Relaxed structures: R-3 CaSnO3(10-14) on I-42d ZnSiAs2(110)

2 cells of CaSnO3(10-14) on 2 of ZnSiAs2(110), with [20-2-1] along [1-10]; the film is strained by −1.0% and −2.8% in the plane and +1.7% along its normal. The learned potential PET-MAD placed the film on the substrate, for up to three pairs of terminations. DFT then relaxed up to 6 Å on each side of the interface, with the rest of the substrate held and the rest of the film rigid, and the same atoms of each slab alone.

The interface (48 As, 28 Ca, 84 O, 24 Si, 28 Sn and 24 Zn atoms), relaxed in r2SCAN+rVV10:
236
Lattice="4.6433 6.4012 0 -8.8246 6.4012 0 0 0 57.6" pbc="T T F"
As -5.364 3.942 6.759
As 1.37 3.942 6.759
As -3.099 6.998 7.063
As 3.635 6.998 7.063
Zn -0.705 3.013 7.558
Si -5.171 6.024 7.58
Si 1.563 6.024 7.58
Zn -2.796 9.414 7.558
Zn -4.47 3.272 9.002
Zn 2.264 3.272 9.002
Si -8.789 6.389 9.09
Si -2.055 6.389 9.09
As -6.554 7.196 9.054
As 0.18 7.195 9.054
As -2.142 4.024 9.196
As -4.233 10.425 9.196
As -1.049 0.818 11.048
As -3.14 7.219 11.048
Si -1.048 3.183 11.109
As 1.19 3.961 11.125
Zn -5.44 6.41 11.112
Zn 1.294 6.41 11.112
Si -3.139 9.584 11.109
As -0.901 10.363 11.125
As -2.178 3.96 13.022
As -4.268 10.362 13.022
Zn 0 0 13.072
Si -4.412 3.201 13.072
Si 2.322 3.201 13.072
Zn -2.091 6.401 13.072
As -6.531 7.242 13.122
As 0.202 7.242 13.122
Zn -1.045 3.201 15.049
As -5.486 4.041 14.999
As 1.248 4.041 14.999
Si -5.458 6.401 15.049
Si 1.276 6.401 15.049
Zn -3.136 9.602 15.049
As -3.223 7.161 15.099
As 3.511 7.161 15.099
Si 0 0 17.026
Zn -4.412 3.201 17.026
Zn 2.322 3.201 17.026
Si -2.091 6.401 17.026
As -6.59 7.161 16.976
As 0.144 7.161 16.976
As -2.119 4.041 17.076
As -4.21 10.442 17.076
As -1.074 0.841 18.953
Si -1.045 3.201 19.003
Zn -5.458 6.401 19.003
Zn 1.276 6.401 19.003
As -3.164 7.242 18.953
Si -3.136 9.602 19.003
As 1.189 3.96 19.053
As -0.901 10.362 19.053
As -2.178 3.96 20.93
As -4.268 10.362 20.93
Zn 0 0 20.98
Si -4.412 3.201 20.98
Si 2.322 3.201 20.98
Zn -2.091 6.401 20.98
As -6.531 7.242 21.03
As 0.202 7.242 21.03
As -5.486 4.041 22.907
As 1.248 4.041 22.907
Zn -1.045 3.201 22.957
Si -5.458 6.401 22.957
Si 1.276 6.401 22.957
As -3.223 7.161 23.007
As 3.511 7.161 23.007
Zn -3.136 9.602 22.957
As -6.615 7.205 24.849
Si -2.092 6.429 24.937
As 0.164 7.113 24.924
Zn 0.255 9.54 24.902
Si -4.184 12.778 24.919
Zn 2.319 3.252 24.959
As -2.127 4.061 24.972
As -4.195 10.43 24.986
As -1.126 0.823 26.811
Si -0.996 3.155 26.835
Zn -5.431 6.346 26.758
As -3.186 7.277 26.858
As -0.877 10.354 26.896
As 1.226 3.948 27.04
Si -3.145 9.676 26.965
Zn 1.182 6.454 27.089
Zn -1.897 6.332 28.686
As -2.064 3.869 28.779
As -6.462 6.927 28.836
Si -6.459 9.276 28.841
Zn -0.084 0.146 28.865
Si -4.433 3.289 28.87
As -4.303 10.382 28.94
As 0.232 7.399 29.16
O 1.562 3.2 30.266
O -5.083 3.98 30.266
O -2.962 6.401 30.369
O -0.872 0.891 30.601
Sn -0.626 2.903 31.015
Sn -4.945 6.223 30.982
Ca -2.639 8.841 30.998
O -0.238 4.923 31.236
Ca 1.736 5.878 31.235
O -4.64 8.228 31.341
Ca -3.869 12.122 31.796
Ca 0.476 8.953 31.882
Sn -1.956 5.601 31.989
Sn -6.363 8.835 32.057
O -2.216 3.489 32.177
O -6.589 6.719 32.203
O 3.034 4.384 32.303
O -1.39 7.555 32.337
O 0.542 2.509 32.705
O -3.91 5.617 32.71
O 1.246 7.118 33.214
O -3.139 10.323 33.196
O -1.292 5.458 33.994
O 4.126 6.239 33.967
O -5.72 8.702 34.041
O -0.285 9.41 34.014
Sn -5.011 10.589 34.233
Sn -0.634 7.354 34.258
Ca -3.021 4.035 34.495
Ca -7.433 7.223 34.495
Ca 0.215 3.844 34.607
Ca -4.219 7.045 34.572
Sn 2.437 6.935 34.882
Sn -1.979 10.129 34.88
O -1.615 2.449 35.206
O 2.135 4.896 35.173
O -6.029 5.647 35.211
O -2.3 8.081 35.186
O 0.583 7.141 35.852
O -3.829 10.341 35.852
O 0.958 2.14 36.26
O -3.454 5.34 36.26
O 3.171 6.801 36.898
O -1.241 10.001 36.898
O -0.605 4.382 36.971
O -5.018 7.583 36.971
Sn -0.908 2.322 37.219
Sn -5.32 5.523 37.219
Ca 1.331 5.41 37.423
Ca -3.081 8.61 37.423
Ca 0.129 8.395 37.717
Ca -4.283 11.596 37.717
Sn -2.277 5.081 37.922
Sn -6.689 8.282 37.922
O -2.578 3.023 38.172
O 2.7 3.804 38.243
O -6.99 6.224 38.172
O -1.712 7.005 38.243
O 0.27 2.066 38.88
O -4.143 5.267 38.88
O 0.876 6.667 39.288
O -3.537 9.868 39.288
O -1.555 4.927 39.925
O -5.967 8.127 39.925
O 3.724 5.709 39.998
O -0.688 8.909 39.998
Sn -0.991 6.85 40.247
Sn -5.403 10.05 40.247
Ca -3.395 3.536 40.451
Ca -7.807 6.736 40.451
Ca -0.185 3.321 40.745
Ca -4.597 6.522 40.745
Sn 2.053 6.408 40.95
Sn -2.359 9.609 40.95
O 1.751 4.35 41.2
O -2.661 7.55 41.2
O -2.026 1.93 41.27
O -6.438 5.131 41.27
O 0.187 6.593 41.908
O -4.226 9.794 41.908
O 0.562 1.593 42.316
O -3.851 4.793 42.316
O -1.002 3.835 43.026
O 2.775 6.254 42.953
O -5.415 7.036 43.026
O -1.638 9.454 42.953
Sn -1.305 1.776 43.275
Sn -5.717 4.976 43.275
Ca 0.934 4.862 43.479
Ca -3.478 8.063 43.479
Ca -0.268 7.848 43.772
Ca -4.68 11.049 43.772
Sn -2.673 4.534 43.978
Sn -7.086 7.735 43.978
O -2.975 2.476 44.227
O -7.387 5.677 44.227
O 2.304 3.257 44.298
O -2.109 6.458 44.298
O -0.127 1.519 44.935
O -4.54 4.72 44.935
O 0.479 6.12 45.344
O -3.934 9.321 45.344
O -1.95 4.385 45.962
O -6.362 7.586 45.962
O 3.317 5.161 46.074
O -1.095 8.362 46.074
Sn -1.381 6.299 46.308
Sn -5.793 9.5 46.308
Ca -3.779 2.974 46.486
Ca -8.191 6.174 46.486
Ca -0.58 2.779 46.76
Ca -4.992 5.98 46.76
Sn 1.655 5.868 47.032
Sn -2.758 9.068 47.032
O 1.369 3.804 47.288
O -3.043 7.004 47.288
O 2.224 7.777 47.331
O -2.188 10.977 47.331
O -0.189 6.067 47.964
O -4.601 9.267 47.964
O 0.172 1.086 48.243
O -4.241 4.286 48.243
O -1.384 3.358 48.949
O -5.796 6.558 48.949
O 2.322 5.738 49.133
O -2.09 8.938 49.133
Sn -1.658 1.3 49.336
Sn -6.07 4.501 49.336
Ca 0.618 4.093 49.514
Ca -3.794 7.294 49.514
Ca -0.582 7.381 49.759
Ca -4.995 10.582 49.759
Sn -3.049 4.097 49.904
Sn -7.462 7.297 49.904
O 1.329 8.458 50.228
O -3.083 11.659 50.228
O -2.169 5.858 50.289
O -6.582 9.058 50.289
O -0.365 1.299 50.862
O -4.777 4.5 50.862

The strained slab of R-3 CaSnO3(10-14) alone (28 Ca, 84 O and 28 Sn atoms), relaxed in r2SCAN+rVV10:
140
Lattice="4.6433 6.4012 0 -8.8246 6.4012 0 0 0 33.6" pbc="T T F"
O 1.19 2.353 6.544
O -3.222 5.556 6.544
O 3.235 7.391 7.124
O -1.175 10.591 7.124
O -0.275 4.783 7.173
O -4.687 7.984 7.174
Sn -0.533 2.751 7.503
Sn -4.944 5.951 7.503
Ca 1.637 5.866 7.625
Ca -2.775 9.067 7.624
Ca 0.441 9.151 7.881
Ca -3.972 12.353 7.881
Sn -1.928 5.538 8.066
Sn -6.341 8.738 8.066
O -1.268 7.504 8.26
O -5.68 10.704 8.26
O -2.2 3.482 8.447
O -6.612 6.682 8.447
O 0.651 2.555 9.159
O -3.76 5.756 9.159
O 1.25 7.171 9.433
O -3.163 10.372 9.433
O -1.164 5.47 10.065
O 4.102 6.238 10.107
O -5.577 8.671 10.065
O -0.311 9.438 10.108
Sn -0.593 7.375 10.362
Sn -5.005 10.576 10.361
Ca -3.005 4.06 10.641
Ca -7.418 7.261 10.641
Ca 0.195 3.872 10.919
Ca -4.217 7.073 10.919
Sn 2.441 6.941 11.091
Sn -1.971 10.142 11.091
O 2.159 4.881 11.317
O -2.253 8.082 11.317
O -1.635 2.453 11.435
O -6.047 5.653 11.435
O 0.581 7.125 12.052
O -3.831 10.325 12.052
O 0.956 2.124 12.461
O -3.456 5.325 12.461
O 3.169 6.785 13.098
O -1.243 9.985 13.098
O -0.608 4.366 13.171
O -5.02 7.567 13.171
Sn -0.911 2.307 13.419
Sn -5.323 5.507 13.419
Ca 1.329 5.394 13.623
Ca -3.084 8.594 13.623
Ca 0.126 8.38 13.917
Ca -4.286 11.58 13.917
Sn -2.279 5.066 14.123
Sn -6.691 8.266 14.123
O -2.581 3.007 14.372
O 2.698 3.788 14.443
O -6.993 6.208 14.372
O -1.715 6.989 14.443
O 0.267 2.05 15.08
O -4.145 5.251 15.08
O 0.873 6.651 15.489
O -3.539 9.852 15.489
O -1.557 4.911 16.126
O -5.97 8.112 16.126
O 3.721 5.693 16.199
O -0.691 8.894 16.199
Sn -0.994 6.834 16.447
Sn -5.406 10.035 16.447
Ca -3.398 3.52 16.651
Ca -7.81 6.721 16.651
Ca -0.188 3.305 16.945
Ca -4.6 6.506 16.945
Sn 2.05 6.392 17.15
Sn -2.362 9.593 17.15
O 1.749 4.334 17.4
O -2.664 7.535 17.4
O -2.029 1.914 17.471
O -6.441 5.115 17.471
O 0.184 6.578 18.108
O -4.228 9.778 18.108
O 0.559 1.577 18.517
O -3.853 4.778 18.517
O -1.005 3.819 19.227
O 2.772 6.238 19.154
O -5.417 7.02 19.227
O -1.64 9.438 19.154
Sn -1.307 1.76 19.475
Sn -5.72 4.96 19.475
Ca 0.932 4.847 19.679
Ca -3.481 8.047 19.679
Ca -0.27 7.833 19.973
Ca -4.683 11.033 19.973
Sn -2.676 4.519 20.178
Sn -7.088 7.719 20.178
O -2.977 2.46 20.428
O -7.39 5.661 20.428
O 2.301 3.241 20.499
O -2.111 6.442 20.499
O -0.13 1.503 21.136
O -4.542 4.704 21.136
O 0.476 6.104 21.544
O -3.936 9.305 21.544
O -1.952 4.369 22.162
O -6.365 7.57 22.162
O 3.315 5.145 22.275
O -1.098 8.346 22.275
Sn -1.384 6.283 22.509
Sn -5.796 9.484 22.509
Ca -3.782 2.958 22.687
Ca -8.194 6.159 22.687
Ca -0.583 2.763 22.96
Ca -4.995 5.964 22.96
Sn 1.652 5.852 23.233
Sn -2.76 9.053 23.233
O 1.366 3.788 23.489
O -3.046 6.988 23.489
O 2.221 7.761 23.532
O -2.191 10.961 23.532
O -0.192 6.051 24.165
O -4.604 9.252 24.165
O 0.169 1.07 24.444
O -4.243 4.27 24.444
O -1.386 3.342 25.149
O -5.798 6.542 25.149
O 2.319 5.722 25.334
O -2.093 8.923 25.334
Sn -1.66 1.284 25.536
Sn -6.073 4.485 25.536
Ca 0.616 4.078 25.715
Ca -3.797 7.278 25.715
Ca -0.585 7.365 25.959
Ca -4.997 10.566 25.959
Sn -3.052 4.081 26.104
Sn -7.464 7.281 26.104
O 1.327 8.442 26.428
O -3.086 11.643 26.428
O -2.172 5.842 26.49
O -6.584 9.042 26.49
O -0.368 1.283 27.062
O -4.78 4.484 27.062
